Relaxed crystal structures

AgCO2F2 (P21/c), relaxed in r2SCAN:
{"group": "P2_1/c", "cell": {"a": 5.888, "b": 4.843, "c": 5.823, "beta": 98.61}, "sites": [["Ag", "2c", 0, 0.5, 0], ["C", "2b", 0.5, 0, 0], ["O", "4e", 0.4007, 0.1885, -0.0877], ["F", "4e", -0.1301, 0.3132, 0.2741]]}

Ag2Cu(SO4)F2 (Cm), relaxed in r2SCAN:
{"group": "Cm", "cell": {"a": 7.701, "b": 6.095, "c": 6.272, "beta": 115.42}, "sites": [["Ag", "4b", 0.371, 0.2498, 0.366], ["Cu", "2a", -0.1206, 0, -0.1212], ["S", "2a", 0.2699, 0, -0.1791], ["O", "4b", -0.1729, 0.3025, -0.025], ["O", "2a", 0.0566, 0, -0.3117], ["O", "2a", 0.3648, 0, -0.3354], ["F", "2a", 0.0741, 0, 0.1895], ["F", "2a", -0.31, 0, -0.4354]]}

Ag2Co(SO4)F3 (P1), relaxed in r2SCAN:
{"group": "P1", "cell": {"a": 4.937, "b": 5.094, "c": 5.724, "alpha": 87.86, "beta": 84.21, "gamma": 80.37}, "sites": [["Ag", "1a", 0.14, 0.62, 0.45], ["Ag", "1a", 0.5609, 0.0741, 0.4925], ["Co", "1a", 0.0662, 0.0861, -0.0034], ["S", "1a", 0.5182, 0.5198, -0.1258], ["O", "1a", -0.2778, 0.3705, 0.0197], ["O", "1a", 0.359, -0.2607, 0.0159], ["O", "1a", 0.3245, 0.3387, -0.193], ["O", "1a", 0.6439, 0.6144, -0.35], ["F", "1a", 0.1888, 0.2123, 0.2571], ["F", "1a", 0.0041, -0.0022, -0.2989], ["F", "1a", -0.1532, -0.1239, 0.192]]}

Ag2CuSO3F4 (P1), relaxed in r2SCAN:
{"group": "P1", "cell": {"a": 5.035, "b": 5.431, "c": 5.589, "alpha": 95.71, "beta": 89.68, "gamma": 87.58}, "sites": [["Ag", "1a", 0.074, 0.534, 0.453], ["Ag", "1a", 0.5241, -0.1276, 0.5078], ["Cu", "1a", 0.0856, -0.0273, 0.0379], ["S", "1a", 0.4803, 0.3828, -0.104], ["O", "1a", 0.3296, 0.5658, 0.049], ["O", "1a", 0.3622, 0.1398, -0.1401], ["O", "1a", 0.583, 0.4563, -0.3258], ["F", "1a", 0.7374, 0.3256, 0.0465], ["F", "1a", 0.2091, 0.1344, 0.3269], ["F", "1a", -0.0387, -0.1484, -0.2647], ["F", "1a", -0.1669, -0.1897, 0.2041]]}

Ag2MnCO2F6 (P-1), relaxed in r2SCAN:
{"group": "P-1", "cell": {"a": 5.449, "b": 5.472, "c": 6.73, "alpha": 88.25, "beta": 96.64, "gamma": 112.1}, "sites": [["Mn", "1a", 0, 0, 0], ["C", "1g", 0, 0.5, 0.5], ["Ag", "2i", 0.6221, 0.3631, -0.1237], ["O", "2i", 0.7766, 0.3981, 0.5243], ["F", "2i", 0.3274, 0.0802, 0.1372], ["F", "2i", -0.0414, 0.2691, 0.1247], ["F", "2i", -0.1565, -0.2288, 0.1905]]}

Ag2CrCO2F6 (P-1), relaxed in r2SCAN:
{"group": "P-1", "cell": {"a": 5.239, "b": 5.516, "c": 6.758, "alpha": 87.66, "beta": 100.74, "gamma": 108.68}, "sites": [["Cr", "1a", 0, 0, 0], ["C", "1g", 0, 0.5, 0.5], ["Ag", "2i", 0.6136, 0.3865, -0.1381], ["O", "2i", 0.7686, 0.4131, 0.5072], ["F", "2i", 0.3421, 0.0525, 0.144], ["F", "2i", -0.0235, 0.2859, 0.1238], ["F", "2i", -0.1523, -0.2096, 0.1937]]}

Ag3Mn(NO3)F6 (P1), relaxed in r2SCAN:
{"group": "P1", "cell": {"a": 5.402, "b": 5.248, "c": 7.588, "alpha": 108.03, "beta": 90.44, "gamma": 118.57}, "sites": [["Mn", "1a", 0, 0, 0], ["Ag", "1a", 0.4293, 0.827, 0.2074], ["Ag", "1a", 0.5859, 0.1807, -0.2112], ["Ag", "1a", 0.0189, 0.7611, 0.4766], ["N", "1a", 0.383, 0.4676, 0.505], ["O", "1a", 0.5566, 0.7298, 0.4933], ["O", "1a", 0.1313, 0.3933, 0.5154], ["O", "1a", 0.4752, 0.2872, 0.5052], ["F", "1a", 0.3788, 0.2011, 0.1004], ["F", "1a", -0.3799, -0.1994, -0.0991], ["F", "1a", -0.0176, 0.3421, 0.1322], ["F", "1a", 0.0176, -0.3385, -0.1323], ["F", "1a", -0.0966, -0.144, 0.1929], ["F", "1a", 0.0925, 0.1369, -0.1944]]}

Ag3Mn(NO3)F6 (P1), relaxed in r2SCAN:
{"group": "P1", "cell": {"a": 5.597, "b": 5.555, "c": 6.479, "alpha": 105.46, "beta": 104.44, "gamma": 91.89}, "sites": [["Ag", "1a", 0, 0, 0], ["Ag", "1a", 0.1056, 0.4715, 0.3925], ["Ag", "1a", 0.5191, 0.9046, 0.6411], ["Mn", "1a", 0.4713, 0.4969, 0.9706], ["N", "1a", 0.9561, 0.9972, 0.476], ["O", "1a", 0.1334, 0.9679, 0.3849], ["O", "1a", 0.8462, 0.1864, 0.4899], ["O", "1a", 0.8954, 0.8243, 0.5533], ["F", "1a", 0.1782, 0.6224, 0.9018], ["F", "1a", 0.3098, 0.1764, 0.8752], ["F", "1a", 0.4431, 0.5276, 0.2487], ["F", "1a", 0.4898, 0.4639, 0.6886], ["F", "1a", 0.6349, 0.8078, 0.0554], ["F", "1a", 0.7652, 0.3611, 0.0331]]}

Ag2RhCO2F6 (P-1), relaxed in r2SCANh:
{"group": "P-1", "cell": {"a": 5.571, "b": 5.733, "c": 6.716, "alpha": 86.74, "beta": 96.07, "gamma": 112.79}, "sites": [["Rh", "1a", 0, 0, 0], ["C", "1g", 0, 0.5, 0.5], ["Ag", "2i", 0.639, 0.3687, -0.1047], ["O", "2i", 0.7853, 0.3904, 0.5344], ["F", "2i", 0.3313, 0.059, 0.139], ["F", "2i", -0.0333, 0.2754, 0.1336], ["F", "2i", -0.1846, -0.2473, 0.1896]]}

Ag2MnCO2F5 (P-1), relaxed in r2SCANh:
{"group": "P-1", "cell": {"a": 5.637, "b": 4.273, "c": 6.74, "alpha": 91.17, "beta": 79.51, "gamma": 77.64}, "sites": [["Mn", "1a", 0, 0, 0], ["C", "1g", 0, 0.5, 0.5], ["F", "1c", 0, 0.5, 0], ["Ag", "2i", 0.5133, 0.6436, 0.1991], ["O", "2i", 0.2079, 0.4495, 0.5081], ["F", "2i", 0.1189, -0.0318, 0.235], ["F", "2i", -0.3268, 0.103, 0.1464]]}

Ag2VCO2F6 (P-1), relaxed in r2SCANh:
{"group": "P-1", "cell": {"a": 5.52, "b": 5.422, "c": 6.819, "alpha": 88.5, "beta": 96.08, "gamma": 112.23}, "sites": [["V", "1a", 0, 0, 0], ["C", "1g", 0, 0.5, 0.5], ["Ag", "2i", 0.6192, 0.3577, -0.1301], ["O", "2i", 0.7807, 0.3938, 0.5253], ["F", "2i", 0.3366, 0.0892, 0.13], ["F", "2i", -0.0389, 0.2761, 0.1256], ["F", "2i", -0.1507, -0.2212, 0.1969]]}

Ag2MnCO2F6 (C2/m), relaxed in r2SCAN:
{"group": "C2/m", "cell": {"a": 7.894, "b": 8.024, "c": 5.08, "beta": 100.9}, "sites": [["Ag", "4e", 0.25, 0.25, 0], ["Mn", "2c", 0, 0, 0.5], ["C", "2d", 0, 0.5, 0.5], ["O", "4i", 0.4205, 0, 0.2829], ["F", "4i", 0.2125, 0, 0.7172], ["F", "8j", 0.0665, 0.1623, 0.2914]]}

Ag2RuCO2F6 (P-1), relaxed in r2SCANh:
{"group": "P-1", "cell": {"a": 5.652, "b": 5.527, "c": 6.839, "alpha": 87.35, "beta": 94.87, "gamma": 112.51}, "sites": [["Ru", "1a", 0, 0, 0], ["C", "1g", 0, 0.5, 0.5], ["Ag", "2i", 0.6261, 0.3614, -0.1188], ["O", "2i", 0.7889, 0.3896, 0.5368], ["F", "2i", 0.3387, 0.0813, 0.1308], ["F", "2i", -0.0394, 0.2759, 0.1321], ["F", "2i", -0.1764, -0.2451, 0.1975]]}

Ag2RuCO2F6 (P-1), relaxed in r2SCAN:
{"group": "P-1", "cell": {"a": 5.623, "b": 5.539, "c": 6.818, "alpha": 87.43, "beta": 94.21, "gamma": 111.81}, "sites": [["Ru", "1a", 0, 0, 0], ["C", "1g", 0, 0.5, 0.5], ["Ag", "2i", 0.6266, 0.3663, -0.1143], ["O", "2i", 0.7872, 0.391, 0.5359], ["F", "2i", 0.3385, 0.0768, 0.1314], ["F", "2i", -0.0376, 0.2819, 0.1305], ["F", "2i", -0.1783, -0.2376, 0.2017]]}

Ag2RuCO2F6 (P-1), relaxed in HSEsol:
{"group": "P-1", "cell": {"a": 5.799, "b": 5.665, "c": 6.941, "alpha": 85.49, "beta": 94.35, "gamma": 115.09}, "sites": [["Ru", "1a", 0, 0, 0], ["C", "1g", 0, 0.5, 0.5], ["Ag", "2i", 0.6297, 0.3544, -0.1112], ["O", "2i", 0.794, 0.3875, 0.5491], ["F", "2i", 0.3264, 0.057, 0.1227], ["F", "2i", -0.0219, 0.2577, 0.1403], ["F", "2i", -0.1963, -0.2735, 0.1809]]}
